Relaxed structures from a DFT study of H2 adsorbed on 4H-SiC(0001), with one OH on each top Si atom

They can include metastable forms and reference structures, such as a clean host or a free molecule. Learned potentials proposed many of the starting structures, and made any amorphous part.

A slab (C48H26O12Si48), relaxed in r2SCAN+rVV10 with the first 36 atoms held:
134
Lattice="10.6518 0 0 -5.3259 9.2248 0 0 0 28" pbc="T T F"
H 0 0 5
H 5.326 0 5
H 2.663 1.538 5
H 7.989 1.538 5
H 0 3.075 5
H 5.326 3.075 5
H -2.663 4.613 5
H 2.663 4.613 5
H 0 6.15 5
H 5.326 6.15 5
H -2.663 7.688 5
H 2.663 7.688 5
C 0 0 6.098
C 5.326 0 6.098
C 2.663 1.537 6.098
C 7.989 1.537 6.098
C 0 3.075 6.098
C 5.326 3.075 6.098
C -2.663 4.612 6.098
C 2.663 4.612 6.098
C 0 6.15 6.098
C 5.326 6.15 6.098
C -2.663 7.687 6.098
C 2.663 7.687 6.098
Si 3.551 0 6.729
Si 8.877 0 6.729
Si 0.888 1.537 6.729
Si 6.213 1.537 6.729
Si -1.775 3.075 6.729
Si 3.551 3.075 6.729
Si 0.888 4.612 6.729
Si 6.213 4.612 6.729
Si -1.775 6.15 6.729
Si 3.551 6.15 6.729
Si -4.438 7.687 6.729
Si 0.888 7.687 6.729
C 3.551 0.001 8.617
C 8.877 0.001 8.617
C 0.888 1.536 8.617
C 6.214 1.536 8.617
C -1.775 3.076 8.617
C 3.551 3.076 8.617
C 0.888 4.611 8.617
C 6.214 4.611 8.617
C -1.775 6.151 8.617
C 3.551 6.151 8.617
C -4.438 7.686 8.617
C 0.888 7.686 8.617
Si 2.663 1.539 9.246
Si 7.989 1.539 9.246
Si 0 3.073 9.246
Si 5.326 3.073 9.246
Si -2.663 4.614 9.246
Si 2.663 4.614 9.246
Si 0 6.148 9.246
Si 5.326 6.148 9.246
Si -2.663 7.689 9.246
Si 2.663 7.689 9.246
Si -5.326 9.223 9.246
Si 0 9.223 9.246
C 2.663 1.542 11.129
C 7.989 1.542 11.129
C 0 3.07 11.129
C 5.326 3.07 11.129
C -2.663 4.617 11.129
C 2.663 4.617 11.129
C 0 6.145 11.129
C 5.326 6.145 11.129
C -2.662 7.692 11.129
C 2.663 7.692 11.129
C 0 9.22 11.129
C 5.326 9.22 11.13
Si 1.776 0.006 11.764
Si 7.102 0.007 11.763
Si 4.439 1.531 11.764
Si 9.765 1.531 11.764
Si 1.776 3.081 11.764
Si 7.102 3.082 11.764
Si -0.887 4.606 11.764
Si 4.439 4.606 11.764
Si -3.55 6.156 11.764
Si 1.776 6.156 11.764
Si -0.887 7.681 11.764
Si 4.439 7.681 11.765
C 1.781 0.017 13.656
C 7.107 0.018 13.654
C 4.444 1.521 13.656
C 9.77 1.52 13.656
C 1.781 3.092 13.655
C 7.107 3.092 13.655
C -0.882 4.595 13.655
C 4.444 4.595 13.656
C -3.544 6.167 13.655
C 1.781 6.167 13.656
C -0.882 7.67 13.655
C 4.444 7.67 13.657
Si 2.675 1.557 14.265
Si 8.001 1.557 14.264
Si 0.013 3.055 14.264
Si 5.339 3.055 14.265
Si -2.65 4.632 14.264
Si 2.675 4.632 14.265
Si 0.013 6.13 14.265
Si 5.339 6.13 14.265
Si -2.65 7.707 14.264
Si 2.675 7.707 14.264
Si -5.313 9.205 14.265
Si 0.013 9.205 14.264
O 2.779 1.634 15.913
O 8.104 1.634 15.913
O 0.116 2.979 15.913
O 5.442 2.979 15.913
O -2.547 4.709 15.913
O 2.779 4.707 15.912
O 0.115 6.053 15.913
O 5.45 6.054 15.913
O -2.546 7.784 15.913
O 2.768 7.79 15.913
O -5.209 9.131 15.914
O 0.117 9.128 15.912
H 1.981 2.001 16.324
H 7.306 2.005 16.323
H -0.683 2.613 16.324
H 4.643 2.615 16.325
H 1.979 5.067 16.327
H 7.308 5.08 16.323
H -0.684 5.686 16.323
H 4.659 5.686 16.336
H -3.344 8.15 16.325
H 1.969 8.171 16.312
H -0.679 8.759 16.324
H 4.644 8.769 16.329
H 3.462 6.676 18.219
H 3.749 6.339 18.816

A slab (C48H26O12Si48), relaxed in r2SCAN+rVV10 with the first 36 atoms held:
134
Lattice="10.6518 0 0 -5.3259 9.2248 0 0 0 28" pbc="T T F"
H 0 0 5
H 5.326 0 5
H 2.663 1.538 5
H 7.989 1.538 5
H 0 3.075 5
H 5.326 3.075 5
H -2.663 4.613 5
H 2.663 4.613 5
H 0 6.15 5
H 5.326 6.15 5
H -2.663 7.688 5
H 2.663 7.688 5
C 0 0 6.098
C 5.326 0 6.098
C 2.663 1.537 6.098
C 7.989 1.537 6.098
C 0 3.075 6.098
C 5.326 3.075 6.098
C -2.663 4.612 6.098
C 2.663 4.612 6.098
C 0 6.15 6.098
C 5.326 6.15 6.098
C -2.663 7.687 6.098
C 2.663 7.687 6.098
Si 3.551 0 6.729
Si 8.877 0 6.729
Si 0.888 1.537 6.729
Si 6.213 1.537 6.729
Si -1.775 3.075 6.729
Si 3.551 3.075 6.729
Si 0.888 4.612 6.729
Si 6.213 4.612 6.729
Si -1.775 6.15 6.729
Si 3.551 6.15 6.729
Si -4.438 7.687 6.729
Si 0.888 7.687 6.729
C 3.551 0.001 8.617
C 8.877 0.001 8.617
C 0.888 1.536 8.617
C 6.214 1.536 8.617
C -1.775 3.076 8.617
C 3.551 3.076 8.617
C 0.888 4.611 8.617
C 6.214 4.611 8.617
C -1.775 6.151 8.617
C 3.551 6.151 8.617
C -4.438 7.686 8.617
C 0.888 7.686 8.617
Si 2.663 1.539 9.246
Si 7.989 1.539 9.245
Si 0 3.073 9.246
Si 5.326 3.073 9.246
Si -2.663 4.614 9.245
Si 2.663 4.614 9.246
Si 0 6.148 9.246
Si 5.326 6.148 9.246
Si -2.663 7.689 9.246
Si 2.663 7.689 9.246
Si -5.326 9.223 9.246
Si 0 9.223 9.246
C 2.663 1.542 11.129
C 7.989 1.542 11.128
C 0 3.07 11.129
C 5.326 3.07 11.129
C -2.663 4.617 11.128
C 2.663 4.617 11.129
C 0 6.145 11.129
C 5.326 6.145 11.129
C -2.663 7.692 11.129
C 2.663 7.692 11.129
C 0 9.22 11.129
C 5.326 9.22 11.129
Si 1.776 0.006 11.764
Si 7.101 0.006 11.763
Si 4.439 1.531 11.763
Si 9.764 1.531 11.763
Si 1.776 3.081 11.763
Si 7.102 3.081 11.763
Si -0.887 4.606 11.763
Si 4.439 4.606 11.764
Si -3.55 6.156 11.764
Si 1.775 6.157 11.763
Si -0.887 7.681 11.763
Si 4.439 7.681 11.764
C 1.781 0.017 13.655
C 7.107 0.017 13.655
C 4.444 1.52 13.655
C 9.77 1.52 13.655
C 1.781 3.092 13.654
C 7.107 3.092 13.654
C -0.882 4.595 13.655
C 4.444 4.595 13.657
C -3.545 6.167 13.655
C 1.781 6.167 13.654
C -0.882 7.67 13.655
C 4.444 7.67 13.655
Si 2.676 1.558 14.264
Si 8.002 1.557 14.264
Si 0.012 3.055 14.264
Si 5.339 3.054 14.264
Si -2.65 4.632 14.264
Si 2.674 4.632 14.263
Si 0.012 6.13 14.263
Si 5.338 6.13 14.265
Si -2.651 7.707 14.264
Si 2.675 7.707 14.264
Si -5.313 9.205 14.264
Si 0.013 9.205 14.264
O 2.78 1.636 15.912
O 8.104 1.634 15.912
O 0.115 2.978 15.912
O 5.45 2.977 15.911
O -2.547 4.708 15.912
O 2.766 4.712 15.912
O 0.117 6.053 15.912
O 5.446 6.055 15.914
O -2.546 7.784 15.912
O 2.778 7.783 15.912
O -5.21 9.129 15.913
O 0.115 9.128 15.912
H 1.981 2.002 16.324
H 7.307 2.007 16.321
H -0.683 2.609 16.322
H 4.659 2.603 16.331
H 1.966 5.09 16.312
H 7.306 5.074 16.323
H -0.681 5.684 16.323
H 4.651 5.691 16.332
H -3.344 8.15 16.324
H 1.981 8.153 16.323
H -0.684 8.76 16.322
H 4.643 8.762 16.323
H 3.739 3.98 18.234
H 4.181 3.849 18.818

A slab (C48H26O12Si48), relaxed in r2SCAN+rVV10 with the first 36 atoms held:
134
Lattice="10.6518 0 0 -5.3259 9.2248 0 0 0 28" pbc="T T F"
H 0 0 5
H 5.326 0 5
H 2.663 1.538 5
H 7.989 1.538 5
H 0 3.075 5
H 5.326 3.075 5
H -2.663 4.613 5
H 2.663 4.613 5
H 0 6.15 5
H 5.326 6.15 5
H -2.663 7.688 5
H 2.663 7.688 5
C 0 0 6.098
C 5.326 0 6.098
C 2.663 1.537 6.098
C 7.989 1.537 6.098
C 0 3.075 6.098
C 5.326 3.075 6.098
C -2.663 4.612 6.098
C 2.663 4.612 6.098
C 0 6.15 6.098
C 5.326 6.15 6.098
C -2.663 7.687 6.098
C 2.663 7.687 6.098
Si 3.551 0 6.729
Si 8.877 0 6.729
Si 0.888 1.537 6.729
Si 6.213 1.537 6.729
Si -1.775 3.075 6.729
Si 3.551 3.075 6.729
Si 0.888 4.612 6.729
Si 6.213 4.612 6.729
Si -1.775 6.15 6.729
Si 3.551 6.15 6.729
Si -4.438 7.687 6.729
Si 0.888 7.687 6.729
C 3.551 0.001 8.617
C 8.877 0.001 8.617
C 0.888 1.536 8.617
C 6.214 1.536 8.617
C -1.775 3.076 8.617
C 3.551 3.076 8.617
C 0.888 4.611 8.617
C 6.214 4.611 8.617
C -1.775 6.151 8.617
C 3.551 6.151 8.617
C -4.438 7.686 8.617
C 0.888 7.686 8.617
Si 2.663 1.539 9.246
Si 7.989 1.539 9.246
Si 0 3.073 9.246
Si 5.326 3.073 9.246
Si -2.663 4.614 9.246
Si 2.663 4.614 9.246
Si 0 6.148 9.246
Si 5.326 6.148 9.246
Si -2.663 7.689 9.246
Si 2.663 7.689 9.246
Si -5.326 9.223 9.246
Si 0 9.223 9.246
C 2.663 1.542 11.129
C 7.989 1.542 11.129
C 0 3.07 11.129
C 5.326 3.07 11.129
C -2.663 4.617 11.129
C 2.663 4.617 11.129
C 0 6.145 11.129
C 5.326 6.145 11.129
C -2.663 7.692 11.129
C 2.663 7.692 11.129
C 0 9.22 11.13
C 5.326 9.22 11.129
Si 1.776 0.007 11.764
Si 7.102 0.006 11.764
Si 4.439 1.531 11.764
Si 9.764 1.531 11.764
Si 1.776 3.081 11.764
Si 7.102 3.081 11.764
Si -0.887 4.606 11.764
Si 4.439 4.606 11.764
Si -3.55 6.156 11.764
Si 1.776 6.156 11.764
Si -0.887 7.681 11.765
Si 4.439 7.681 11.764
C 1.781 0.017 13.655
C 7.107 0.017 13.656
C 4.444 1.52 13.656
C 9.77 1.52 13.656
C 1.781 3.092 13.656
C 7.107 3.092 13.655
C -0.882 4.595 13.656
C 4.444 4.595 13.655
C -3.545 6.167 13.656
C 1.781 6.167 13.655
C -0.882 7.67 13.657
C 4.444 7.67 13.656
Si 2.675 1.557 14.264
Si 8.001 1.557 14.265
Si 0.013 3.055 14.265
Si 5.339 3.055 14.265
Si -2.651 4.632 14.265
Si 2.676 4.632 14.265
Si 0.013 6.129 14.265
Si 5.338 6.13 14.265
Si -2.651 7.707 14.264
Si 2.676 7.707 14.265
Si -5.313 9.205 14.264
Si 0.013 9.205 14.265
O 2.778 1.634 15.913
O 8.105 1.634 15.913
O 0.116 2.979 15.913
O 5.442 2.979 15.913
O -2.545 4.707 15.912
O 2.779 4.709 15.913
O 0.121 6.053 15.913
O 5.441 6.053 15.913
O -2.556 7.788 15.914
O 2.78 7.783 15.913
O -5.209 9.128 15.913
O 0.117 9.13 15.914
H 1.981 2.004 16.324
H 7.307 2.001 16.325
H -0.683 2.613 16.325
H 4.644 2.613 16.325
H 1.982 5.081 16.323
H 7.308 5.068 16.329
H -0.668 5.678 16.334
H 4.643 5.686 16.324
H 1.981 8.149 16.325
H -3.356 8.166 16.315
H -0.681 8.767 16.328
H 4.646 8.759 16.325
H -1.887 6.638 18.181
H -1.641 6.299 18.795

A slab (C48H26O12Si48), relaxed in r2SCAN+rVV10 with the first 36 atoms held:
134
Lattice="10.6518 0 0 -5.3259 9.2248 0 0 0 28" pbc="T T F"
H 0 0 5
H 5.326 0 5
H 2.663 1.538 5
H 7.989 1.538 5
H 0 3.075 5
H 5.326 3.075 5
H -2.663 4.613 5
H 2.663 4.613 5
H 0 6.15 5
H 5.326 6.15 5
H -2.663 7.688 5
H 2.663 7.688 5
C 0 0 6.098
C 5.326 0 6.098
C 2.663 1.537 6.098
C 7.989 1.537 6.098
C 0 3.075 6.098
C 5.326 3.075 6.098
C -2.663 4.612 6.098
C 2.663 4.612 6.098
C 0 6.15 6.098
C 5.326 6.15 6.098
C -2.663 7.687 6.098
C 2.663 7.687 6.098
Si 3.551 0 6.729
Si 8.877 0 6.729
Si 0.888 1.537 6.729
Si 6.213 1.537 6.729
Si -1.775 3.075 6.729
Si 3.551 3.075 6.729
Si 0.888 4.612 6.729
Si 6.213 4.612 6.729
Si -1.775 6.15 6.729
Si 3.551 6.15 6.729
Si -4.438 7.687 6.729
Si 0.888 7.687 6.729
C 3.551 0.001 8.617
C 8.877 0.001 8.617
C 0.888 1.536 8.617
C 6.214 1.536 8.617
C -1.775 3.076 8.617
C 3.551 3.076 8.617
C 0.888 4.611 8.617
C 6.214 4.611 8.617
C -1.775 6.151 8.617
C 3.551 6.151 8.617
C -4.438 7.686 8.617
C 0.888 7.686 8.617
Si 2.663 1.539 9.246
Si 7.989 1.539 9.246
Si 0 3.073 9.246
Si 5.326 3.073 9.246
Si -2.663 4.614 9.246
Si 2.663 4.614 9.246
Si 0 6.148 9.246
Si 5.326 6.148 9.246
Si -2.663 7.689 9.246
Si 2.663 7.689 9.246
Si -5.326 9.223 9.246
Si 0 9.223 9.246
C 2.663 1.542 11.129
C 7.989 1.542 11.129
C 0 3.07 11.129
C 5.326 3.07 11.13
C -2.663 4.617 11.129
C 2.663 4.617 11.13
C 0 6.145 11.129
C 5.326 6.145 11.13
C -2.663 7.692 11.129
C 2.663 7.692 11.129
C 0 9.22 11.129
C 5.326 9.22 11.129
Si 1.776 0.006 11.764
Si 7.102 0.006 11.764
Si 4.439 1.531 11.764
Si 9.764 1.531 11.764
Si 1.776 3.081 11.764
Si 7.102 3.082 11.764
Si -0.887 4.606 11.764
Si 4.439 4.606 11.765
Si -3.55 6.156 11.764
Si 1.775 6.156 11.764
Si -0.887 7.681 11.764
Si 4.439 7.681 11.764
C 1.781 0.017 13.656
C 7.107 0.017 13.656
C 4.444 1.52 13.656
C 9.77 1.52 13.655
C 1.781 3.092 13.655
C 7.107 3.092 13.655
C -0.882 4.595 13.655
C 4.444 4.595 13.658
C -3.545 6.167 13.655
C 1.781 6.167 13.655
C -0.882 7.67 13.655
C 4.444 7.67 13.656
Si 2.675 1.557 14.265
Si 8.001 1.557 14.264
Si 0.012 3.055 14.264
Si 5.339 3.055 14.265
Si -2.65 4.632 14.264
Si 2.674 4.632 14.264
Si 0.012 6.13 14.264
Si 5.339 6.13 14.265
Si -2.65 7.707 14.264
Si 2.676 7.707 14.265
Si -5.314 9.205 14.265
Si 0.013 9.205 14.265
O 2.779 1.635 15.913
O 8.105 1.635 15.913
O 0.114 2.979 15.913
O 5.445 2.977 15.913
O -2.548 4.71 15.913
O 2.766 4.708 15.914
O 0.115 6.053 15.913
O 5.454 6.058 15.913
O -2.547 7.784 15.913
O 2.779 7.783 15.913
O -5.212 9.13 15.914
O 0.115 9.128 15.914
H 1.981 2.003 16.324
H 7.307 2.005 16.323
H -0.684 2.609 16.323
H 4.651 2.604 16.327
H 1.967 5.085 16.315
H 7.305 5.08 16.321
H -0.683 5.685 16.323
H 4.663 5.696 16.342
H -3.345 8.149 16.324
H 1.981 8.149 16.325
H -0.684 8.759 16.323
H 4.641 8.763 16.324
H 3.952 4.494 18.275
H 4.474 4.671 18.773
